Relaxed structures: Fm-3m YH2(111) on P21/m HfTe3(001)

10 cells of YH2(111) on 5 of HfTe3(001), with [21-3] along [120]; the film is strained by +1.6% and −2.2% in the plane and +0.2% along its normal. The learned potential PET-MAD placed the film on the substrate, for up to three pairs of terminations. DFT then relaxed up to 6 Å on each side of the interface, with the rest of the substrate held and the rest of the film rigid, and the same atoms of each slab alone.

The interface (80 H, 20 Hf, 60 Te and 40 Y atoms), relaxed in r2SCAN+rVV10:
200
Lattice="-7.8605 5.9016 0 -3.9303 -11.8032 0 0 0 43.2" pbc="T T F"
Te -6.879 -8.073 6.89
Te -2.948 -8.073 6.89
Te -10.805 -5.008 6.859
Te -6.874 -5.008 6.859
Te -2.944 -5.008 6.859
Te -6.879 -2.171 6.89
Te -2.948 -2.171 6.89
Te -6.874 0.894 6.859
Te -2.944 0.894 6.859
Te -6.879 3.73 6.89
Hf -4.911 -9.499 8.54
Hf -8.841 -3.598 8.54
Hf -4.911 -3.598 8.54
Hf -8.842 2.304 8.54
Hf -4.911 2.304 8.54
Te -8.843 -6.546 9.698
Te -4.912 -6.546 9.698
Te -8.843 -0.644 9.698
Te -4.912 -0.644 9.698
Te -0.982 -0.644 9.698
Te -6.878 -9.504 10.728
Te -10.808 -3.602 10.728
Te -6.878 -3.602 10.728
Te -2.948 -3.602 10.728
Te -6.878 2.299 10.728
Hf -10.808 -6.547 11.877
Hf -6.878 -6.547 11.877
Hf -2.948 -6.547 11.877
Hf -6.878 -0.645 11.877
Hf -2.948 -0.645 11.877
Te -8.843 -7.966 13.522
Te -4.913 -7.966 13.522
Te -8.843 -2.065 13.522
Te -4.913 -2.065 13.522
Te -0.983 -2.065 13.522
Te -4.913 -11.056 13.577
Te -8.843 -5.155 13.577
Te -4.913 -5.155 13.577
Te -8.843 0.747 13.577
Te -4.913 0.747 13.577
Te -6.878 -9.479 16.916
Te -10.808 -3.578 16.916
Te -6.878 -3.578 16.916
Te -2.948 -3.578 16.916
Te -6.878 2.324 16.916
Te -6.878 -6.668 16.971
Te -2.948 -6.668 16.971
Te -6.878 -0.766 16.971
Te -2.948 -0.766 16.971
Te -6.878 5.136 16.971
Hf -8.843 -8.087 18.616
Hf -4.913 -8.087 18.616
Hf -8.843 -2.186 18.616
Hf -4.913 -2.186 18.616
Hf -0.983 -2.186 18.616
Te -4.896 -5.155 19.747
Te -8.794 -5.105 19.71
Te -4.887 -11.069 19.785
Te -4.928 0.746 19.839
Te -8.83 0.78 19.812
Te -6.887 -8.121 20.746
Te -2.902 -8.097 20.759
Te -6.872 -2.213 20.811
Te -6.923 3.729 20.836
Te -2.939 -2.194 20.878
Hf -10.648 -5.166 21.8
Hf -6.838 -5.165 21.854
Hf -2.974 -5.142 21.874
Hf -2.906 0.703 21.9
Hf -6.906 0.682 21.975
Te -4.741 -9.634 23.387
Te -4.958 -6.752 23.412
Te -8.783 -6.674 23.499
Te -4.831 2.145 23.537
Te -4.852 -3.858 23.688
Te -8.741 -3.674 23.676
Te -9.063 -0.7 23.652
Te -5.33 -0.831 23.874
Te -8.55 2.256 23.86
Te -1.695 -0.616 24.335
H -6.34 -8.646 25.841
H -7.037 -5.183 25.868
H -3.504 -6.347 25.997
H -10.682 -3.996 25.998
H -5.974 4.301 25.998
H -7.814 -1.637 26.122
H -4.296 -2.743 26.241
Y -7.215 0.391 26.225
Y -2.853 -4.327 26.296
Y -9.16 -5.506 26.38
Y -6.396 -3.19 26.35
Y -9.926 -2.011 26.399
H -5.154 0.828 26.428
Y -4.901 -10.235 26.471
Y -5.603 -6.685 26.489
Y -3.707 -0.743 26.545
Y -4.459 2.82 26.532
Y -8.005 3.917 26.529
H -8.668 1.896 26.998
H -9.289 -0.067 27.126
H -4.165 -8.269 27.174
H -7.71 -7.015 27.214
H -11.221 -5.885 27.171
H -4.917 -4.7 27.178
H -8.481 -3.552 27.199
H -2.289 -2.375 27.182
H -5.801 -1.162 27.2
H -3.051 1.282 27.221
H -6.553 2.397 27.163
H -1.595 -0.361 27.508
H -9.163 -5.5 28.647
H -2.863 -4.311 28.577
H -6.391 -3.128 28.614
H -9.924 -1.98 28.621
H -7.197 0.404 28.56
H -4.798 -10.207 28.701
H -5.6 -6.674 28.703
H -3.706 -0.764 28.724
H -4.457 2.746 28.719
H -7.993 3.908 28.706
Y -7.715 -7.048 29.438
Y -4.945 -4.687 29.431
Y -8.482 -3.538 29.439
Y -9.296 0.02 29.42
Y -4.173 -8.237 29.45
Y -11.217 -5.876 29.457
Y -2.238 -2.326 29.484
Y -5.772 -1.138 29.462
Y -2.975 1.245 29.481
Y -6.523 2.393 29.478
H -6.248 -8.585 30.206
H -3.505 -6.241 30.172
H -7.026 -5.063 30.187
H -10.57 -3.89 30.172
H -4.314 -2.69 30.166
H -7.849 -1.522 30.156
H -1.538 -0.342 30.195
H -5.079 0.846 30.169
H -8.634 2.017 30.152
H -5.868 4.378 30.192
H -4.164 -8.217 31.673
H -7.701 -7.037 31.673
H -11.238 -5.857 31.673
H -4.95 -4.677 31.673
H -8.487 -3.496 31.673
H -2.199 -2.316 31.673
H -5.736 -1.136 31.673
H -9.273 0.045 31.673
H -2.985 1.225 31.673
H -6.522 2.405 31.673
Y -6.251 -8.59 32.422
Y -3.5 -6.23 32.422
Y -7.037 -5.049 32.422
Y -10.575 -3.869 32.422
Y -4.286 -2.689 32.422
Y -7.823 -1.508 32.422
Y -1.535 -0.328 32.422
Y -5.072 0.852 32.422
Y -8.609 2.033 32.422
Y -5.858 4.393 32.422
H -4.805 -10.144 33.196
H -5.591 -6.603 33.196
H -9.129 -5.423 33.196
H -2.84 -4.243 33.196
H -6.377 -3.062 33.196
H -9.915 -1.882 33.196
H -3.626 -0.702 33.196
H -7.163 0.479 33.196
H -4.412 2.839 33.196
H -7.95 4.02 33.196
H -6.253 -8.577 34.709
H -9.79 -7.397 34.709
H -3.501 -6.216 34.709
H -7.039 -5.036 34.709
H -10.576 -3.856 34.709
H -4.287 -2.675 34.709
H -7.825 -1.495 34.709
H -1.536 -0.315 34.709
H -5.073 0.866 34.709
H -8.611 2.046 34.709
Y -4.807 -10.13 35.392
Y -5.593 -6.589 35.392
Y -9.131 -5.408 35.392
Y -2.842 -4.228 35.392
Y -6.379 -3.048 35.392
Y -9.917 -1.867 35.392
Y -3.628 -0.687 35.392
Y -7.165 0.493 35.392
Y -4.414 2.854 35.392
Y -7.951 4.034 35.392
H -4.146 -8.151 36.327
H -7.683 -6.971 36.327
H -11.22 -5.791 36.327
H -4.932 -4.61 36.327
H -8.469 -3.43 36.327
H -2.181 -2.25 36.327
H -5.718 -1.069 36.327
H -9.255 0.111 36.327
H -2.967 1.291 36.327
H -6.504 2.472 36.327

The strained slab of Fm-3m YH2(111) alone (80 H and 40 Y atoms), relaxed in r2SCAN+rVV10:
120
Lattice="-7.8605 5.9016 0 -3.9303 -11.8032 0 0 0 24" pbc="T T F"
H -6.272 -8.693 6.642
H -3.521 -6.332 6.642
H -7.058 -5.152 6.642
H -10.595 -3.972 6.642
H -4.307 -2.791 6.642
H -7.844 -1.611 6.642
H -1.556 -0.431 6.642
H -5.093 0.75 6.642
H -8.63 1.93 6.642
H -5.879 4.291 6.642
Y -4.827 -10.252 7.592
Y -5.613 -6.711 7.592
Y -9.15 -5.531 7.592
Y -2.862 -4.35 7.592
Y -6.399 -3.17 7.592
Y -9.936 -1.99 7.592
Y -3.648 -0.809 7.592
Y -7.185 0.371 7.592
Y -4.434 2.732 7.592
Y -7.971 3.912 7.592
H -4.164 -8.258 8.219
H -7.701 -7.078 8.219
H -11.238 -5.897 8.219
H -4.95 -4.717 8.219
H -8.487 -3.537 8.219
H -2.199 -2.356 8.219
H -5.736 -1.176 8.219
H -9.273 0.004 8.219
H -2.985 1.185 8.219
H -6.522 2.365 8.219
H -4.824 -10.229 9.752
H -5.61 -6.688 9.752
H -9.148 -5.508 9.752
H -2.859 -4.327 9.752
H -6.396 -3.147 9.752
H -9.934 -1.967 9.752
H -3.645 -0.786 9.752
H -7.182 0.394 9.752
H -4.431 2.755 9.752
H -7.968 3.935 9.752
Y -4.162 -8.236 10.497
Y -7.699 -7.056 10.497
Y -11.236 -5.876 10.497
Y -4.948 -4.696 10.497
Y -8.485 -3.515 10.497
Y -2.196 -2.335 10.497
Y -5.734 -1.155 10.497
Y -9.271 0.026 10.497
Y -2.983 1.206 10.497
Y -6.52 2.386 10.497
H -6.251 -8.61 11.272
H -3.499 -6.249 11.272
H -7.037 -5.069 11.272
H -10.574 -3.888 11.272
H -4.286 -2.708 11.272
H -7.823 -1.528 11.272
H -1.534 -0.347 11.272
H -5.072 0.833 11.272
H -8.609 2.013 11.272
H -5.858 4.374 11.272
H -4.16 -8.218 12.743
H -7.697 -7.038 12.743
H -11.235 -5.858 12.743
H -4.946 -4.678 12.743
H -8.483 -3.497 12.743
H -2.195 -2.317 12.743
H -5.732 -1.136 12.743
H -9.269 0.044 12.743
H -2.981 1.224 12.743
H -6.518 2.405 12.743
Y -6.248 -8.591 13.492
Y -3.497 -6.231 13.492
Y -7.034 -5.05 13.492
Y -10.571 -3.87 13.492
Y -4.283 -2.69 13.492
Y -7.82 -1.509 13.492
Y -1.531 -0.329 13.492
Y -5.069 0.851 13.492
Y -8.606 2.032 13.492
Y -5.855 4.392 13.492
H -4.802 -10.145 14.267
H -5.588 -6.604 14.267
H -9.125 -5.424 14.267
H -2.837 -4.243 14.267
H -6.374 -3.063 14.267
H -9.911 -1.883 14.267
H -3.623 -0.703 14.267
H -7.16 0.478 14.267
H -4.409 2.839 14.267
H -7.946 4.019 14.267
H -6.249 -8.578 15.78
H -9.786 -7.398 15.78
H -3.498 -6.217 15.78
H -7.035 -5.037 15.78
H -10.572 -3.857 15.78
H -4.284 -2.676 15.78
H -7.821 -1.496 15.78
H -1.533 -0.316 15.78
H -5.07 0.865 15.78
H -8.607 2.045 15.78
Y -4.804 -10.131 16.463
Y -5.59 -6.59 16.463
Y -9.127 -5.409 16.463
Y -2.839 -4.229 16.463
Y -6.376 -3.049 16.463
Y -9.913 -1.868 16.463
Y -3.625 -0.688 16.463
Y -7.162 0.492 16.463
Y -4.411 2.853 16.463
Y -7.948 4.033 16.463
H -4.142 -8.152 17.398
H -7.679 -6.972 17.398
H -11.217 -5.792 17.398
H -4.928 -4.611 17.398
H -8.465 -3.431 17.398
H -2.177 -2.251 17.398
H -5.714 -1.07 17.398
H -9.252 0.11 17.398
H -2.963 1.29 17.398
H -6.5 2.471 17.398
